Relaxed surfaces of In2Pd5Al (Pbam)

Miller indices refer to the conventional cell with roughly a = 5.6 Å, b = 10.8 Å, c = 4.2 Å. A slab's termination, or an adsorbate's site, needn't be the most stable one. Unless it was free, the lattice is the bulk crystal's, which may come from another functional.

A (100) slab (4 Al, 8 In and 20 Pd atoms), relaxed in r2SCAN:
32
Lattice="4.1935 0 0 0 10.9235 0 0 0 24.6894" pbc="T T F"
Pd 0 1.173 7.349
In 0 3.923 7.351
Pd 2.097 8.542 7.77
Al 2.097 0.046 8.168
Pd 2.097 5.439 8.498
Pd 2.097 2.645 8.594
In 0 7.126 8.696
Pd 0 9.866 9.126
In 0 1.556 10.052
Pd 0 4.31 10.101
Pd 2.097 7.87 10.442
Al 2.097 5.409 11.041
Pd 2.097 10.867 10.972
Pd 2.097 2.83 11.438
In 0 9.266 11.764
Pd 0 6.517 11.96
Pd 0 1.056 12.729
In 0 3.804 12.925
Pd 2.097 8.292 13.251
Al 2.097 10.871 13.648
Pd 2.097 5.405 13.717
Pd 2.097 2.408 14.247
In 0 7.018 14.637
Pd 0 9.772 14.588
Pd 0 4.405 15.563
In 0 1.664 15.993
Pd 2.097 8.106 16.096
Pd 2.097 10.901 16.191
Al 2.097 5.508 16.521
Pd 2.097 3.08 16.919
Pd 0 6.635 17.341
In 0 9.385 17.338

A (100) slab with H added as an adsorbate (8 Al, 1 H, 16 In and 40 Pd atoms), relaxed in r2SCAN with the first 32 atoms held:
65
Lattice="8.387 0 0 0 10.9235 0 0 0 24.6894" pbc="T T F"
Pd 0 1.173 6.099
Pd 4.193 1.173 6.099
In 0 3.923 6.101
In 4.193 3.923 6.101
Pd 2.097 8.542 6.52
Pd 6.29 8.542 6.52
Al 2.097 0.046 6.918
Al 6.29 0.046 6.918
Pd 2.097 5.439 7.248
Pd 6.29 5.439 7.248
Pd 2.097 2.645 7.344
Pd 6.29 2.645 7.344
In 0 7.126 7.446
In 4.193 7.126 7.446
Pd 0 9.866 7.876
Pd 4.193 9.866 7.876
In 0 1.556 8.802
In 4.193 1.556 8.802
Pd 0 4.31 8.851
Pd 4.193 4.31 8.851
Pd 2.097 7.87 9.192
Pd 6.29 7.87 9.192
Pd 2.097 10.867 9.722
Pd 6.29 10.867 9.722
Al 2.097 5.409 9.791
Al 6.29 5.409 9.791
Pd 2.097 2.83 10.188
Pd 6.29 2.83 10.188
In 0 9.266 10.514
In 4.193 9.266 10.514
Pd 0 6.517 10.71
Pd 4.193 6.517 10.71
Pd 0.004 1.046 11.498
Pd 4.19 1.046 11.498
In 4.199 3.817 11.66
In 8.381 3.817 11.66
Pd 2.097 8.284 12.004
Pd 6.29 8.294 12.017
Al 2.097 10.871 12.445
Al 6.29 10.85 12.408
Pd 2.097 5.4 12.474
Pd 6.29 5.402 12.485
Pd 2.097 2.445 12.936
Pd 6.29 2.421 12.952
In 0.004 6.993 13.395
In 4.19 6.993 13.395
Pd 0.03 9.762 13.372
Pd 4.163 9.762 13.372
Pd 0.023 4.348 14.316
Pd 4.171 4.348 14.316
In 4.21 1.585 14.601
In 8.371 1.585 14.601
Pd 6.29 8.033 14.855
Pd 2.097 8.068 14.854
Pd 6.29 10.822 14.957
Pd 2.097 10.881 15.155
Al 2.097 5.409 15.304
Al 6.29 5.43 15.286
Pd 6.29 2.986 15.629
Pd 2.097 2.868 15.675
Pd 0.008 6.567 16.089
Pd 4.185 6.567 16.089
In 4.207 9.307 16.121
In 8.374 9.307 16.121
H 2.097 1.211 16.374

A (100) slab with H added as an adsorbate (8 Al, 1 H, 16 In and 40 Pd atoms), relaxed in r2SCAN with the first 32 atoms held:
65
Lattice="8.387 0 0 0 10.9235 0 0 0 24.6894" pbc="T T F"
Pd 0 1.173 6.099
Pd 4.193 1.173 6.099
In 0 3.923 6.101
In 4.193 3.923 6.101
Pd 2.097 8.542 6.52
Pd 6.29 8.542 6.52
Al 2.097 0.046 6.918
Al 6.29 0.046 6.918
Pd 2.097 5.439 7.248
Pd 6.29 5.439 7.248
Pd 2.097 2.645 7.344
Pd 6.29 2.645 7.344
In 0 7.126 7.446
In 4.193 7.126 7.446
Pd 0 9.866 7.876
Pd 4.193 9.866 7.876
In 0 1.556 8.802
In 4.193 1.556 8.802
Pd 0 4.31 8.851
Pd 4.193 4.31 8.851
Pd 2.097 7.87 9.192
Pd 6.29 7.87 9.192
Pd 2.097 10.867 9.722
Pd 6.29 10.867 9.722
Al 2.097 5.409 9.791
Al 6.29 5.409 9.791
Pd 2.097 2.83 10.188
Pd 6.29 2.83 10.188
In 0 9.266 10.514
In 4.193 9.266 10.514
Pd 0 6.517 10.71
Pd 4.193 6.517 10.71
Pd 0.003 1.051 11.492
Pd 4.191 1.051 11.492
In 0.006 3.805 11.677
In 4.188 3.805 11.677
Pd 2.097 8.277 12.021
Pd 6.29 8.284 12.008
Pd 6.29 5.394 12.436
Al 2.097 10.856 12.401
Al 6.29 10.868 12.389
Pd 2.097 5.407 12.483
Pd 2.097 2.402 12.989
Pd 6.29 2.424 12.993
Pd 4.196 9.753 13.342
Pd 8.384 9.753 13.342
In 4.209 7.01 13.386
In 8.371 7.01 13.386
Pd 4.247 4.407 14.324
Pd 8.333 4.407 14.324
In 4.209 1.668 14.725
In 8.371 1.668 14.725
Pd 2.097 0.022 14.935
Pd 6.29 8.068 14.889
Pd 2.097 8.165 14.89
Pd 6.29 10.901 14.926
Al 2.097 5.393 15.145
Al 6.29 5.525 15.399
Pd 2.097 3.02 15.664
Pd 6.29 3.067 15.691
Pd 0.088 6.648 16.094
Pd 4.105 6.648 16.094
In 4.228 9.436 16.089
In 8.352 9.436 16.089
H 2.097 6.975 16.291

A (100) slab with H added as an adsorbate (8 Al, 1 H, 16 In and 40 Pd atoms), relaxed in r2SCAN with the first 32 atoms held:
65
Lattice="8.387 0 0 0 10.9235 0 0 0 24.6894" pbc="T T F"
Pd 0 1.173 6.099
Pd 4.193 1.173 6.099
In 0 3.923 6.101
In 4.193 3.923 6.101
Pd 2.097 8.542 6.52
Pd 6.29 8.542 6.52
Al 2.097 0.046 6.918
Al 6.29 0.046 6.918
Pd 2.097 5.439 7.248
Pd 6.29 5.439 7.248
Pd 2.097 2.645 7.344
Pd 6.29 2.645 7.344
In 0 7.126 7.446
In 4.193 7.126 7.446
Pd 0 9.866 7.876
Pd 4.193 9.866 7.876
In 0 1.556 8.802
In 4.193 1.556 8.802
Pd 0 4.31 8.851
Pd 4.193 4.31 8.851
Pd 2.097 7.87 9.192
Pd 6.29 7.87 9.192
Pd 2.097 10.867 9.722
Pd 6.29 10.867 9.722
Al 2.097 5.409 9.791
Al 6.29 5.409 9.791
Pd 2.097 2.83 10.188
Pd 6.29 2.83 10.188
In 0 9.266 10.514
In 4.193 9.266 10.514
Pd 0 6.517 10.71
Pd 4.193 6.517 10.71
Pd 4.197 1.061 11.482
Pd 8.383 1.061 11.482
In 0.003 3.81 11.68
In 4.191 3.81 11.68
Pd 2.097 8.291 11.996
Pd 6.29 8.28 11.992
Al 2.097 10.873 12.376
Al 6.29 10.87 12.393
Pd 2.097 5.396 12.492
Pd 6.29 5.404 12.48
Pd 2.097 2.41 13.005
Pd 6.29 2.419 12.99
Pd 0.003 9.771 13.326
Pd 4.19 9.771 13.326
In 0.015 7.02 13.385
In 4.179 7.02 13.385
Pd 0.009 4.416 14.321
Pd 4.184 4.416 14.321
In 4.2 1.667 14.718
In 8.381 1.667 14.718
Pd 6.29 8.126 14.816
Pd 2.097 0.004 14.911
Pd 2.097 8.11 14.868
Pd 6.29 10.909 14.938
Al 6.29 5.52 15.235
Al 2.097 5.533 15.362
Pd 2.097 3.111 15.679
Pd 6.29 3.084 15.653
Pd 4.227 6.669 16.089
Pd 8.353 6.669 16.089
In 0.004 9.408 16.078
In 4.189 9.408 16.078
H 2.097 4.315 16.816

A (100) slab with S added as an adsorbate (8 Al, 16 In, 40 Pd and 1 S atoms), relaxed in r2SCAN with the first 32 atoms held:
65
Lattice="8.387 0 0 0 10.9235 0 0 0 24.6894" pbc="T T F"
Pd 0 1.173 6.099
Pd 4.193 1.173 6.099
In 0 3.923 6.101
In 4.193 3.923 6.101
Pd 2.097 8.542 6.52
Pd 6.29 8.542 6.52
Al 2.097 0.046 6.918
Al 6.29 0.046 6.918
Pd 2.097 5.439 7.248
Pd 6.29 5.439 7.248
Pd 2.097 2.645 7.344
Pd 6.29 2.645 7.344
In 0 7.126 7.446
In 4.193 7.126 7.446
Pd 0 9.866 7.876
Pd 4.193 9.866 7.876
In 0 1.556 8.802
In 4.193 1.556 8.802
Pd 0 4.31 8.851
Pd 4.193 4.31 8.851
Pd 2.097 7.87 9.192
Pd 6.29 7.87 9.192
Pd 2.097 10.867 9.722
Pd 6.29 10.867 9.722
Al 2.097 5.409 9.791
Al 6.29 5.409 9.791
Pd 2.097 2.83 10.188
Pd 6.29 2.83 10.188
In 0 9.266 10.514
In 4.193 9.266 10.514
Pd 0 6.517 10.71
Pd 4.193 6.517 10.71
Pd 0.009 1.052 11.5
Pd 4.185 1.052 11.5
In 0.003 3.786 11.659
In 4.19 3.786 11.658
Pd 2.097 8.304 11.997
Pd 6.29 8.317 12.02
Pd 2.097 5.405 12.407
Pd 6.29 5.389 12.442
Al 2.097 10.881 12.427
Al 6.29 10.891 12.409
Pd 6.289 2.419 13.027
Pd 2.097 2.422 13.1
In 4.234 7.048 13.384
In 8.346 7.048 13.383
Pd 4.2 9.784 13.364
Pd 8.381 9.784 13.363
Pd 4.226 4.413 14.262
Pd 8.355 4.412 14.263
In 0.025 1.706 14.816
In 4.168 1.707 14.819
Pd 2.098 8.173 14.794
Pd 6.29 0.025 14.947
Al 2.097 5.589 14.906
Pd 2.097 0.029 14.975
Pd 6.29 8.058 14.969
Al 6.29 5.572 15.267
Pd 6.29 3.137 15.664
Pd 2.097 3.314 15.818
In 4.211 9.402 16.101
In 8.37 9.403 16.1
Pd 0.102 6.59 16.162
Pd 4.091 6.589 16.163
S 2.095 5.48 17.192

A (100) slab (8 Al, 16 In and 40 Pd atoms), relaxed in r2SCAN with the first 32 atoms held:
64
Lattice="8.387 0 0 0 10.9235 0 0 0 24.6894" pbc="T T F"
Pd 0 1.173 6.099
Pd 4.193 1.173 6.099
In 0 3.923 6.101
In 4.193 3.923 6.101
Pd 2.097 8.542 6.52
Pd 6.29 8.542 6.52
Al 2.097 0.046 6.918
Al 6.29 0.046 6.918
Pd 2.097 5.439 7.248
Pd 6.29 5.439 7.248
Pd 2.097 2.645 7.344
Pd 6.29 2.645 7.344
In 0 7.126 7.446
In 4.193 7.126 7.446
Pd 0 9.866 7.876
Pd 4.193 9.866 7.876
In 0 1.556 8.802
In 4.193 1.556 8.802
Pd 0 4.31 8.851
Pd 4.193 4.31 8.851
Pd 2.097 7.87 9.192
Pd 6.29 7.87 9.192
Pd 2.097 10.867 9.722
Pd 6.29 10.867 9.722
Al 2.097 5.409 9.791
Al 6.29 5.409 9.791
Pd 2.097 2.83 10.188
Pd 6.29 2.83 10.188
In 0 9.266 10.514
In 4.193 9.266 10.514
Pd 0 6.517 10.71
Pd 4.193 6.517 10.71
Pd 0 1.057 11.483
Pd 4.193 1.057 11.483
In 0 3.806 11.677
In 4.193 3.806 11.677
Pd 2.097 8.287 11.998
Pd 6.29 8.286 11.998
Al 2.097 10.87 12.392
Al 6.29 10.869 12.391
Pd 2.097 5.404 12.469
Pd 6.29 5.402 12.468
Pd 2.097 2.41 12.99
Pd 6.29 2.408 12.991
Pd 0 9.766 13.336
Pd 4.194 9.766 13.336
In 0 7.012 13.388
In 4.194 7.012 13.388
Pd 0.001 4.399 14.316
Pd 4.193 4.399 14.316
In 0.001 1.661 14.735
In 4.193 1.661 14.735
Pd 2.097 8.101 14.84
Pd 6.29 8.1 14.839
Pd 2.097 10.897 14.937
Pd 6.29 10.897 14.936
Al 2.097 5.5 15.272
Al 6.29 5.499 15.276
Pd 2.097 3.066 15.668
Pd 6.29 3.068 15.667
Pd 0.001 6.629 16.088
Pd 4.193 6.629 16.088
In 0 9.376 16.085
In 4.194 9.376 16.085
